Relaxed structures: R-3 Pd20Te7(10-11) on R-3m TlBiTe2(11-20)

2 cells of Pd20Te7(10-11) on 2 of TlBiTe2(11-20), with [01-1-1] along [1-100]; the film is strained by +1.4% and +0.0% in the plane and −0.7% along its normal. The learned potential PET-MAD placed the film on the substrate, for up to three pairs of terminations. DFT then relaxed up to 6 Å on each side of the interface, with the rest of the substrate held and the rest of the film rigid, and the same atoms of each slab alone.

The strained slab of R-3 Pd20Te7(10-11) alone (80 Pd and 28 Te atoms), relaxed in r2SCAN+rVV10:
108
Lattice="7.8488 0 0 -2.6163 15.6055 0 0 0 28" pbc="T T F"
Te 1.958 0.17 7.008
Te 0.652 7.994 7.008
Pd 0.468 2.26 7.452
Pd -0.851 10.074 7.479
Te 5.717 2.064 7.702
Te 4.401 9.886 7.703
Pd 6.942 4.581 8.042
Pd 4.249 4.978 7.987
Pd 3.104 7.549 8.035
Pd 5.998 7.492 8.011
Pd 5.645 12.413 8.045
Pd 2.955 12.769 7.985
Pd 1.792 15.331 8.032
Pd 4.689 15.293 8.014
Te 0.442 12.253 8.335
Te 1.745 4.426 8.357
Pd 3.127 2.184 8.496
Pd 1.814 10.006 8.495
Pd 0.583 6.743 9.352
Pd -0.733 14.562 9.378
Pd 0.793 1.4 10.003
Te 5.751 5.882 10.039
Pd -0.499 9.183 10.013
Te 4.436 13.687 10.049
Pd 5.344 3.236 10.124
Pd 4.044 11.044 10.128
Pd 5.79 0.517 10.329
Pd 4.491 8.326 10.331
Pd 3.076 5.8 10.358
Pd 1.762 13.589 10.355
Pd 0.296 4.252 10.618
Pd -0.989 12.041 10.606
Te 3.218 0.511 11.163
Pd 2.728 3.13 11.203
Te 1.913 8.304 11.16
Pd 1.427 10.921 11.213
Te 5.886 10.028 11.948
Te 7.191 2.223 11.95
Pd -1.158 7.299 11.986
Pd -2.46 15.109 11.984
Pd 1.32 6.026 12.462
Pd 0.011 13.828 12.462
Pd 4.779 2.208 12.949
Pd 3.94 7.199 12.862
Pd 3.471 10.011 12.949
Pd 2.632 15.002 12.862
Pd 6.205 4.648 12.951
Pd 4.897 12.451 12.951
Te 3.476 4.579 13.227
Te 2.168 12.382 13.227
Pd 0.962 3.428 13.64
Pd -0.346 11.231 13.64
Pd 2.356 0.862 13.656
Pd 1.048 8.665 13.656
Pd 7.32 0.938 14.267
Pd 6.011 8.74 14.267
Te -0.419 6.435 14.441
Te -1.727 14.238 14.441
Pd 2.069 5.872 15.247
Pd 0.761 13.675 15.247
Te 4.672 0.626 15.333
Pd 4.902 5.992 15.253
Te 3.364 8.429 15.333
Pd 3.594 13.795 15.253
Pd 3.146 3.06 15.415
Pd 5.975 3.182 15.431
Pd 1.838 10.862 15.415
Pd 4.667 10.985 15.431
Te 0.596 2.622 16.229
Te -0.712 10.425 16.229
Pd 2.097 0.397 16.418
Pd 0.789 8.2 16.418
Pd -0.689 5.803 16.96
Pd -1.997 13.606 16.96
Pd 7.097 0.543 17.36
Te 4.559 4.402 17.416
Pd 5.789 8.346 17.36
Te 3.251 12.205 17.416
Pd 1.865 4.474 17.645
Pd 3.444 6.834 17.571
Pd 0.557 12.277 17.645
Pd 2.136 14.637 17.571
Pd 4.367 1.781 17.724
Pd 3.059 9.583 17.724
Pd 6.828 3.322 18.218
Pd 5.52 11.125 18.218
Pd 1.498 1.958 18.709
Te 1.001 6.848 18.702
Pd 0.19 9.761 18.709
Te -0.307 14.65 18.702
Pd 5.651 5.77 19.334
Pd 4.343 13.572 19.334
Te 5.97 0.343 19.839
Te 4.662 8.146 19.839
Pd 4.66 3.307 20.086
Pd 0.24 4.883 20.143
Pd 2.971 5.625 20.132
Pd 3.352 11.11 20.086
Pd -1.068 12.686 20.143
Pd 1.663 13.427 20.132
Pd 3.454 0.799 20.28
Pd 2.146 8.602 20.28
Pd -0.598 7.721 20.47
Pd -1.906 15.523 20.47
Pd 7.296 2.377 20.685
Pd 5.987 10.18 20.685
Te 2.095 3.133 21
Te 0.787 10.936 21
